Relaxed surfaces of Ta34S4Cs (P4/mmm)

Miller indices refer to the conventional cell with roughly a = 4.7 Å, c = 34.0 Å. A slab's termination, or an adsorbate's site, needn't be the most stable one. Unless it was free, the lattice is the bulk crystal's, which may come from another functional.

A (101) slab (3 Cs, 12 S and 102 Ta atoms), relaxed in r2SCAN with the first 44 atoms held:
117
Lattice="4.6827 0 0 0 34.3169 0 0 0 30.0713" pbc="T T F"
Ta 0 30.415 12.379
S 0 13.792 12.453
Ta 2.341 32.041 12.603
Ta 0 33.678 12.829
Ta 2.341 0.998 13.054
S 0 19.247 13.205
Ta 0 2.624 13.278
Ta 2.341 20.305 13.35
Ta 2.341 4.268 13.505
Ta 0 21.954 13.577
Ta 0 5.888 13.728
Ta 2.341 23.532 13.795
Ta 2.341 7.526 13.954
Ta 0 25.194 14.024
Ta 0 9.19 14.183
Ta 2.341 26.832 14.249
Ta 2.341 10.765 14.4
Ta 0 28.452 14.473
Ta 0 12.383 14.623
Ta 2.341 30.096 14.699
S 2.341 13.473 14.773
Ta 0 31.722 14.923
Cs 0 16.2 15.148
Ta 2.341 33.358 15.148
Ta 0 0.678 15.374
S 2.341 18.927 15.524
Ta 2.341 2.304 15.598
Ta 0 20.017 15.674
Ta 0 3.948 15.824
Ta 2.341 21.635 15.897
Ta 2.341 5.568 16.047
Ta 0 23.21 16.114
Ta 0 7.206 16.273
Ta 2.341 24.874 16.343
Ta 2.341 8.868 16.502
Ta 0 26.512 16.569
Ta 0 10.446 16.719
Ta 2.341 28.132 16.792
Ta 2.341 12.095 16.946
Ta 0 29.776 17.018
S 0 13.153 17.092
Ta 2.341 31.402 17.242
Ta 0 33.039 17.468
Ta 2.341 0.359 17.693
S 0 20.419 8.412
Ta 0 0.094 8.501
Ta 2.341 1.723 8.55
Ta 0 3.195 8.749
Ta 2.341 21.243 8.908
Ta 2.341 4.897 9.015
Ta 0 22.892 8.964
Ta 0 6.477 9.206
Ta 2.341 24.298 9.268
Ta 2.341 8.047 9.405
Ta 0 25.948 9.508
Ta 0 9.722 9.639
Ta 2.341 11.166 9.727
Ta 2.341 27.51 9.72
S 2.341 13.721 9.826
Ta 0 29.102 9.925
Cs 0 16.802 9.969
Ta 0 12.747 10.112
Ta 2.341 30.737 10.112
Ta 0 32.284 10.328
Ta 2.341 33.941 10.397
Ta 0 1.31 10.812
S 2.341 19.601 10.868
Ta 2.341 2.935 11.001
Ta 0 20.694 11.023
Ta 0 4.564 11.201
Ta 2.341 22.35 11.286
Ta 2.341 6.19 11.447
Ta 0 23.94 11.525
Ta 0 7.814 11.662
Ta 2.341 25.558 11.742
Ta 2.341 9.429 11.884
Ta 0 27.184 11.979
Ta 0 11.032 12.097
Ta 2.341 28.803 12.176
Ta 2.341 12.725 12.272
Ta 0 1.974 17.898
S 0 18.62 17.863
Ta 2.341 19.673 18.031
Ta 2.341 3.594 18.11
Ta 0 21.368 18.208
Ta 0 5.217 18.323
Ta 2.341 22.969 18.408
Ta 2.341 6.843 18.558
Ta 0 24.576 18.637
Ta 0 8.461 18.771
Ta 2.341 26.222 18.86
Ta 2.341 10.052 19.011
Ta 0 27.841 19.069
Ta 0 11.706 19.273
Ta 2.341 29.462 19.258
S 2.341 12.802 19.428
Ta 0 31.154 19.677
Ta 2.341 32.805 19.736
Ta 0 0.063 19.962
Ta 2.341 1.657 20.149
Ta 0 19.651 20.197
Cs 0 15.597 20.337
Ta 0 3.293 20.35
S 2.341 18.676 20.48
Ta 2.341 4.88 20.568
Ta 2.341 21.226 20.569
Ta 0 22.694 20.662
Ta 0 6.454 20.788
Ta 2.341 24.346 20.866
Ta 2.341 8.099 21.024
Ta 0 25.898 21.072
Ta 0 9.512 21.331
Ta 2.341 27.576 21.313
Ta 2.341 11.162 21.389
Ta 0 29.077 21.512
Ta 2.341 30.672 21.577
S 0 11.985 21.883

A (211) slab (5 Cs, 20 S and 170 Ta atoms), relaxed in r2SCAN with the first 76 atoms held:
195
Lattice="10.4709 0 0 -4.1883 34.0604 0 0 0 26.7295" pbc="T T F"
Ta -1.047 32.798 11.427
S 6.283 14.669 11.495
Ta 4.188 31.159 11.528
Ta 1.047 13.603 11.56
Ta -1.047 29.503 11.63
Ta 6.283 11.941 11.663
Ta 4.188 27.87 11.73
Ta 1.047 10.351 11.761
Ta -1.047 26.22 11.832
Ta 6.283 8.677 11.864
Ta 4.188 24.544 11.935
Ta 1.047 7.026 11.965
Ta -1.047 22.956 12.033
Ta 6.283 5.394 12.066
Ta 4.188 21.326 12.134
Ta 1.047 3.738 12.168
S -1.047 20.229 12.201
Ta 6.283 2.1 12.269
Ta 1.047 0.451 12.37
Cs 4.188 17.481 12.37
S -1.047 14.733 12.54
Ta 2.094 32.862 12.472
Ta 4.188 13.636 12.607
Ta -3.141 31.224 12.573
Ta -1.047 12.005 12.708
Ta 2.094 29.568 12.675
Ta 4.188 10.418 12.806
Ta -3.141 27.936 12.775
Ta -1.047 8.741 12.909
Ta 2.094 26.285 12.877
Ta 4.188 7.091 13.01
Ta 7.33 24.61 12.98
Ta 9.424 5.459 13.111
Ta 2.094 23.021 13.078
Ta 4.188 3.803 13.213
S 2.094 20.293 13.246
Ta 7.33 21.359 13.181
Ta 9.424 2.164 13.314
Ta 4.188 0.515 13.416
Ta 5.235 32.926 13.517
S 2.094 14.798 13.585
Ta 0 31.287 13.618
Ta 7.33 13.731 13.65
Ta 5.235 29.632 13.72
Ta 2.094 12.07 13.753
Ta 0 27.999 13.821
Ta 7.33 10.48 13.851
Ta 5.235 26.349 13.922
Ta 2.094 8.806 13.954
Ta 0 24.673 14.026
Ta 7.33 7.155 14.056
Ta 5.235 23.085 14.123
Ta 2.094 5.523 14.156
Ta 0 21.455 14.224
Ta 7.33 3.866 14.258
S 5.235 20.357 14.291
Ta 2.094 2.228 14.359
Ta 7.33 0.579 14.461
Cs 0 17.61 14.461
S 5.235 14.862 14.63
Ta -2.094 32.991 14.562
Ta 0 13.764 14.698
Ta 3.141 31.353 14.663
Ta 5.235 12.134 14.798
Ta -2.094 29.696 14.765
Ta 0 10.547 14.896
Ta 3.141 28.064 14.866
Ta 5.235 8.87 14.999
Ta -2.094 26.413 14.967
Ta 0 7.22 15.101
Ta 3.141 24.739 15.071
Ta 5.235 5.587 15.201
Ta -2.094 23.15 15.168
Ta 0 3.932 15.303
S -2.094 20.422 15.336
Ta 3.141 21.488 15.271
S 7.147 13.942 8.253
Cs 1.941 17.482 8.331
Ta 9.438 0.097 8.477
Ta 2.218 12.902 8.645
Ta 0.001 32.533 8.574
Ta 7.556 11.546 8.696
Ta 0.07 29.341 8.744
Ta 5.251 30.972 8.656
Ta 2.213 10.048 8.771
Ta 5.312 27.705 8.836
S -0.199 20.437 8.906
Ta 5.358 24.485 8.925
Ta 0.148 26.089 8.916
Ta 7.463 8.437 8.96
Ta 2.175 6.825 9.086
Ta 0.194 22.915 9.065
Ta 7.43 1.939 9.238
Ta 7.411 5.198 9.166
Ta 5.364 21.635 9.163
Ta 2.196 3.575 9.262
S 0.074 14.25 9.296
Ta 2.091 0.27 9.37
Ta 3.133 32.715 9.363
Ta 0.002 11.592 9.536
Ta 5.175 13.218 9.538
Ta 3.195 29.373 9.547
Ta -2.057 31.028 9.452
Ta 5.326 10.185 9.629
Ta -2.008 27.711 9.64
Ta 3.18 26.135 9.718
Ta 0.044 8.484 9.753
Cs 8.172 17.382 9.77
Ta -1.995 24.444 9.803
Ta 5.315 6.915 9.876
Ta 3.15 23.041 9.874
Ta 0.064 5.232 9.972
S 3.23 20.366 9.978
Ta 5.306 3.605 10.078
Ta -2.162 21.443 10.076
Ta 5.21 0.355 10.249
Ta 0.014 1.986 10.151
Ta 8.412 13.469 10.443
S 3.171 14.487 10.413
Ta 6.262 32.738 10.429
Ta 1.039 31.097 10.523
Ta 6.285 29.444 10.598
Ta 3.143 11.751 10.693
Ta 1.042 27.827 10.721
Ta 3.14 8.607 10.845
Ta 8.395 10.198 10.804
Ta 6.283 26.166 10.803
Ta 8.376 6.94 10.965
Ta 1.076 21.239 11.008
Ta 1.057 24.561 10.95
Ta 8.359 3.681 11.143
Ta 3.146 5.326 11.051
S 6.307 20.282 11.112
Ta 6.284 23.031 11.055
Ta 3.125 2.037 11.238
Ta 8.368 0.403 11.313
Ta 5.247 2.275 15.417
Ta 0.023 0.632 15.498
Ta 1.063 33.058 15.588
S 8.346 14.793 15.727
Ta 6.288 31.411 15.678
Ta 8.379 12.059 15.783
Ta 3.121 13.821 15.823
Ta 1.047 29.77 15.783
Ta 3.125 10.507 15.869
Ta 6.283 28.151 15.868
Ta 8.38 8.926 16.019
Ta 6.268 24.897 16.025
Ta 1.047 26.489 15.984
Ta 3.137 7.26 16.121
Ta 1.047 23.348 16.141
Ta 8.376 5.64 16.206
Ta 3.162 4 16.299
S 1.017 20.643 16.417
Ta 6.255 21.618 16.376
Ta 8.399 2.314 16.477
Ta 3.131 0.695 16.582
Ta 4.12 33.135 16.655
Ta 6.351 13.636 16.751
Ta 4.126 29.851 16.85
Ta -1.111 31.489 16.756
S 0.979 14.657 16.857
Ta 6.192 10.643 17.033
Ta 1.049 12.028 16.963
Ta -1.129 28.172 16.957
Ta 0.999 8.948 17.12
Ta 4.148 26.606 17.082
Ta 6.21 7.393 17.183
Ta -1.133 24.917 17.208
Ta 1.004 5.691 17.28
Ta -0.991 21.89 17.284
Ta 4.189 23.52 17.294
Ta 1.048 2.409 17.365
Ta 6.29 4.022 17.364
Ta 6.165 0.739 17.491
S 4.126 20.901 17.532
Ta -3.225 33.154 17.47
Ta -3.212 29.901 17.649
Ta 2.017 31.534 17.555
Ta -1.161 13.453 17.674
Ta 2.016 28.264 17.748
Ta 3.944 12.098 17.8
Ta 4.046 8.994 17.923
Ta -1.191 10.597 17.913
Ta 7.189 26.653 17.877
Ta 9.336 7.385 17.982
S 4.394 14.516 17.961
Cs 5.905 17.791 18.014
Ta 4.173 5.753 18.083
Ta 7.1 23.564 18.141
Ta 1.962 25.062 18.069
Ta 9.405 4.19 18.152
Ta 1.983 22.212 18.191
Ta 4.17 2.589 18.261
S 7.513 21.178 18.583

A (211) slab (5 Cs, 20 S and 170 Ta atoms), relaxed in r2SCAN with the first 75 atoms held:
195
Lattice="10.4709 0 0 -4.1883 34.0604 0 0 0 26.7295" pbc="T T F"
Ta 0 32.605 11.427
S 7.33 14.476 11.495
Ta 5.235 30.966 11.528
Ta 2.094 13.378 11.562
Ta 0 29.31 11.63
Ta 7.33 11.748 11.663
Ta 5.235 27.678 11.73
Ta 2.094 10.16 11.76
Ta 0 26.027 11.832
Ta 7.33 8.484 11.864
Ta 5.235 24.353 11.935
Ta 2.094 6.834 11.965
Ta 0 22.763 12.033
Ta 7.33 5.201 12.066
Ta 5.235 21.102 12.135
Ta 2.094 3.546 12.168
S 0 20.035 12.201
Ta 7.33 1.907 12.269
Ta 2.094 0.258 12.37
S 0 14.54 12.54
Ta 3.141 32.669 12.472
Ta 5.235 13.474 12.605
Ta -2.094 31.03 12.573
Ta 0 11.812 12.708
Ta 3.141 29.374 12.675
Ta 5.235 10.223 12.806
Ta -2.094 27.741 12.776
Ta 0 8.548 12.909
Ta 3.141 26.091 12.877
Ta 5.235 6.897 13.01
Ta -2.094 24.415 12.98
Ta 0 5.265 13.111
Ta 3.141 22.828 13.078
Ta 5.235 3.609 13.213
S 3.141 20.1 13.246
Ta -2.094 21.197 13.179
Ta 0 1.971 13.314
Ta 5.235 0.322 13.416
Cs -2.094 17.352 13.416
Ta 6.283 32.733 13.517
S 3.141 14.604 13.585
Ta 1.047 31.095 13.618
Ta 8.377 13.507 13.652
Ta 6.283 29.439 13.72
Ta 3.141 11.877 13.753
Ta 1.047 27.807 13.821
Ta 8.377 10.289 13.851
Ta 6.283 26.156 13.922
Ta 3.141 8.613 13.954
Ta 1.047 24.482 14.025
Ta 8.377 6.963 14.056
Ta 6.283 22.892 14.123
Ta 3.141 5.33 14.156
Ta 1.047 21.23 14.226
Ta 8.377 3.674 14.258
S 6.283 20.164 14.291
Ta 3.141 2.035 14.359
Ta 8.377 0.386 14.461
S 6.283 14.669 14.63
Ta -1.047 32.798 14.562
Ta 1.047 13.603 14.696
Ta 4.188 31.159 14.663
Ta 6.283 11.941 14.798
Ta -1.047 29.503 14.765
Ta 1.047 10.351 14.896
Ta 4.188 27.87 14.866
Ta 6.283 8.677 14.999
Ta -1.047 26.22 14.967
Ta 1.047 7.026 15.101
Ta 4.188 24.544 15.071
Ta 6.283 5.394 15.201
Ta -1.047 22.956 15.168
Ta 1.047 3.738 15.303
S -1.047 20.229 15.336
Ta 4.188 21.326 15.269
S 8.169 13.726 8.24
Ta -4.173 33.966 8.477
Ta 3.261 12.682 8.642
Ta 1.05 32.343 8.572
Ta 8.618 11.34 8.691
Ta 1.117 29.15 8.745
Ta 6.3 30.78 8.656
Ta 3.281 9.833 8.761
Ta 6.362 27.509 8.835
Cs 6.818 17.005 8.851
S 0.865 20.373 8.89
Ta 6.408 24.291 8.927
Ta 1.188 25.909 8.914
Ta 8.519 8.24 8.959
Ta 1.278 22.8 9.032
Ta 3.227 6.625 9.085
Ta 8.477 1.746 9.237
Ta 8.459 5.004 9.166
Ta 6.411 21.445 9.155
Ta 3.244 3.382 9.261
S 1.114 13.986 9.299
Ta 3.138 0.076 9.369
Ta 4.182 32.523 9.363
Ta 1.043 11.367 9.528
Ta 6.209 12.978 9.534
Ta 4.245 29.181 9.548
Ta -1.009 30.837 9.453
Ta 6.37 9.985 9.627
Ta -0.966 27.522 9.64
Ta 1.09 8.287 9.748
Ta 4.227 25.951 9.714
Ta -0.955 24.256 9.801
Ta 6.363 6.724 9.875
Ta 4.189 22.858 9.878
Ta 1.11 5.038 9.971
S 4.264 20.21 9.961
Ta 6.354 3.411 10.078
Ta -1.109 21.239 10.08
Ta 6.258 0.162 10.249
Ta 1.061 1.793 10.152
Ta -1.027 13.291 10.441
S 4.218 14.277 10.404
Ta -3.162 32.545 10.429
Cs 1.96 17.247 10.481
Ta 2.085 30.905 10.523
Ta -3.139 29.251 10.597
Ta 4.185 11.547 10.699
Ta 2.089 27.638 10.723
Ta 4.189 8.409 10.848
Ta -1.032 10.001 10.807
Ta -3.143 25.973 10.808
Ta 9.424 6.744 10.967
Ta 2.129 21.103 11.016
Ta 7.331 22.834 11.048
Ta 2.11 24.387 10.966
Ta 9.406 3.487 11.144
Ta 4.194 5.131 11.052
S 7.359 20.089 11.107
Ta 4.172 1.843 11.238
Ta 9.415 0.21 11.313
Ta 6.294 2.083 15.417
Ta 1.07 0.439 15.498
Ta 2.111 32.864 15.588
S -1.078 14.616 15.725
Ta -3.136 31.218 15.678
Ta -1.047 11.873 15.785
Ta 4.153 13.601 15.815
Ta 2.094 29.577 15.783
Ta 4.169 10.315 15.87
Ta -3.14 27.957 15.868
Ta -1.042 8.737 16.019
Ta 7.317 24.701 16.026
Ta 2.094 26.295 15.986
Ta 4.186 7.068 16.121
Ta 2.098 23.156 16.132
Ta 9.424 5.447 16.206
Ta 4.209 3.807 16.3
Cs 4.319 17.458 16.342
S 2.064 20.426 16.426
Ta 7.309 21.412 16.389
Ta 9.445 2.12 16.476
Ta 4.178 0.502 16.582
Ta 5.167 32.941 16.655
Ta 7.39 13.467 16.751
Ta 5.173 29.657 16.849
Ta -0.063 31.296 16.756
S 2.019 14.494 16.871
Ta 7.239 10.452 17.032
Ta 2.092 11.848 16.956
Ta -0.083 27.978 16.958
Ta 2.048 8.754 17.117
Ta 5.198 26.41 17.084
Ta 7.259 7.198 17.183
Ta -0.086 24.716 17.205
Ta 2.05 5.497 17.279
Ta 0.073 21.723 17.295
Ta 5.241 23.333 17.303
Ta 2.096 2.216 17.365
Ta 7.338 3.828 17.364
Ta 7.213 0.545 17.491
S 5.168 20.715 17.531
Ta -2.177 32.96 17.469
Ta -2.163 29.708 17.649
Ta 3.065 31.34 17.556
Ta -0.127 13.266 17.677
Ta 3.064 28.071 17.747
Ta 5.003 11.907 17.8
Ta 5.099 8.801 17.923
Ta -0.131 10.415 17.905
S 5.417 14.334 17.941
Ta -2.236 26.457 17.875
Ta -0.085 7.196 17.98
Cs -0.54 17.697 17.984
Ta 5.222 5.561 18.082
Ta -2.332 23.36 18.142
Ta 3.005 24.871 18.069
Ta -0.019 3.996 18.152
Ta 3.021 22.02 18.188
Ta 5.218 2.395 18.261
S -1.887 20.973 18.59

A (212) slab (5 Cs, 20 S and 170 Ta atoms), relaxed in r2SCAN with the first 90 atoms held:
195
Lattice="10.4709 0 0 2.0942 34.253 0 0 0 29.0861" pbc="T T F"
S 8.377 15.547 12.216
Ta 11.518 23.852 12.248
Ta 5.235 6.196 12.313
Ta 3.141 14.486 12.347
Ta 9.424 32.137 12.282
Ta 6.283 22.23 12.448
Ta 10.471 4.55 12.516
Ta 4.188 30.49 12.485
Ta 8.377 12.834 12.55
S 11.518 21.139 12.582
Ta 5.235 2.92 12.717
Ta 3.141 11.253 12.745
Ta 9.424 28.867 12.685
Ta 10.471 1.28 12.919
Cs 6.283 18.407 12.919
Ta 4.188 27.225 12.887
Ta 8.377 9.589 12.95
Ta 9.424 25.56 13.093
Ta 7.33 33.894 13.121
Ta 3.141 7.947 13.153
S 1.047 15.675 13.256
Ta 4.188 23.98 13.287
Ta 2.094 32.264 13.322
Ta 8.377 6.324 13.353
Ta 6.283 14.583 13.39
Ta 9.424 22.327 13.491
Ta 7.33 30.618 13.525
Ta 3.141 4.677 13.555
Ta 1.047 12.962 13.59
S 4.188 21.267 13.622
Ta 2.094 28.994 13.725
Ta 8.377 3.048 13.756
Ta 6.283 11.384 13.784
Ta 7.33 27.353 13.927
Ta 3.141 1.408 13.958
Ta 1.047 9.717 13.99
Ta 2.094 25.686 14.132
Ta 6.283 8.076 14.192
Ta 10.471 34.022 14.16
S 4.188 15.803 14.295
Ta 7.33 24.108 14.327
Ta 1.047 6.452 14.392
Ta 9.424 14.742 14.425
Ta 5.235 32.393 14.361
Ta 2.094 22.487 14.526
Ta 6.283 4.806 14.595
Ta 4.188 13.09 14.629
Ta 10.471 30.746 14.564
S 7.33 21.395 14.661
Ta 1.047 3.176 14.795
Ta 9.424 11.51 14.824
Ta 5.235 29.123 14.764
Ta 6.283 1.536 14.997
Ta 4.188 9.845 15.029
Cs 2.094 18.663 14.997
Ta 10.471 27.481 14.966
Ta 9.424 8.203 15.231
Ta 5.235 25.816 15.171
Ta 3.141 34.15 15.199
S 7.33 15.931 15.334
Ta 4.188 6.58 15.431
Ta 10.471 24.236 15.366
Ta 8.377 32.52 15.4
Ta 2.094 14.839 15.468
Ta 9.424 4.933 15.634
Ta 5.235 22.583 15.569
Ta 3.141 30.874 15.603
Ta 7.33 13.218 15.668
S 10.471 21.523 15.7
Ta 4.188 3.304 15.835
Ta 8.377 29.25 15.803
Ta 2.094 11.64 15.863
Ta 9.424 1.664 16.037
Ta 3.141 27.609 16.005
Ta 7.33 9.973 16.068
Ta 4.188 0.025 16.239
Ta 8.377 25.942 16.211
Ta 2.094 8.332 16.27
S 10.471 16.059 16.373
Ta 3.141 24.364 16.405
Ta 11.518 32.649 16.439
Ta 7.33 6.708 16.47
Ta 5.235 14.999 16.504
Ta 8.377 22.743 16.605
Ta 6.283 31.002 16.642
Ta 2.094 5.062 16.673
Ta 10.471 13.346 16.707
S 3.141 21.651 16.739
Ta 11.518 29.379 16.842
Ta 7.33 3.432 16.874
Ta 1.04 13.481 8.453
Ta 1.128 10.615 8.782
S 9.341 14.769 8.984
Ta 1.022 7.436 9.263
Ta 9.465 12.205 9.431
Ta 4.131 13.63 9.412
Ta 0.991 4.183 9.672
Ta 4.166 10.813 9.712
Ta 9.459 9.13 9.851
Ta 1.024 0.913 10.085
S 2.126 15.12 10.091
Ta 9.438 5.923 10.265
Ta 4.155 7.59 10.259
Ta 7.383 14.006 10.358
Cs 10.406 18.401 10.448
Ta 3.147 31.895 10.468
Ta 2.064 12.459 10.587
Ta 9.455 2.659 10.673
Ta 4.174 4.324 10.672
Ta 7.331 10.952 10.651
Ta 8.403 30.208 10.677
Ta 2.071 9.298 10.939
Ta 3.154 28.617 10.855
Ta 8.452 26.994 11.037
Ta 4.192 1.055 11.062
Ta 7.361 7.689 11.094
S 5.284 15.231 11.087
Ta 11.573 33.634 11.059
Ta 3.156 25.321 11.198
Ta 2.08 6.055 11.311
Ta 10.459 14.352 11.285
Ta 6.326 32.016 11.347
S 8.245 21.248 11.408
Ta 8.385 23.789 11.399
Ta 7.362 4.411 11.51
Ta 5.233 12.603 11.536
Ta 11.538 30.375 11.458
Ta 3.193 22.392 11.577
Ta 2.086 2.786 11.714
Ta 10.446 11.046 11.743
Ta 6.341 28.74 11.66
Ta 7.368 1.144 11.898
Ta 5.239 9.446 11.905
Ta 11.558 27.09 11.855
Ta 6.342 25.419 12.033
Ta 10.44 7.804 12.122
Ta 4.196 33.764 12.113
Ta 5.26 11.652 16.804
Ta 2.073 1.783 17.095
Ta 10.455 10.104 17.059
Ta 6.301 27.763 17.057
Ta 11.545 26.133 17.227
Ta 7.346 0.152 17.271
Ta 5.236 8.434 17.268
Ta 8.386 14.934 17.382
Cs 8.376 18.87 17.38
Ta 10.427 6.84 17.488
S 3.143 15.836 17.531
Ta 6.278 24.548 17.475
Ta 4.184 32.773 17.467
Ta 11.521 22.838 17.641
Ta 5.241 5.19 17.676
Ta 9.439 31.131 17.661
Ta 3.48 13.353 17.758
S 6.256 21.842 17.813
Ta 4.189 29.531 17.836
Ta 10.425 3.545 17.9
Ta 3.161 10.173 17.947
Ta 8.325 11.895 17.908
Ta 9.43 27.886 18.042
Ta 5.242 1.914 18.062
Ta 4.177 26.317 18.194
Ta 10.424 0.265 18.297
Ta 3.142 6.916 18.328
Ta 8.34 8.617 18.313
Ta 9.443 24.771 18.389
Ta 7.339 32.879 18.535
Ta 3.136 3.67 18.717
Ta 8.354 5.319 18.72
Ta 6.155 13.379 18.681
S 6.506 15.832 18.7
Ta 2.036 31.274 18.722
S 9.387 22.083 18.845
Ta 4.162 23.075 18.759
Ta 6.248 10.291 18.934
Ta 7.256 29.634 18.943
Ta 3.192 0.349 19.119
Ta 8.351 2.003 19.124
Ta 2.058 28.08 19.149
Ta 6.345 7.051 19.316
Cs 4.04 18.991 19.448
Ta 7.254 26.413 19.39
Ta 10.42 33.019 19.437
Ta 2.102 25.013 19.537
Ta 5.149 31.373 19.527
Ta 7.398 23.415 19.646
Ta 6.33 3.788 19.702
Ta 10.382 29.757 19.726
S 2.038 22.406 19.935
Ta 5.094 28.19 19.949
Ta 6.307 0.593 20.101
Ta 10.346 26.598 20.221
Ta 4.994 25.143 20.405
Ta 10.375 23.767 20.511
S 5.433 22.801 20.986
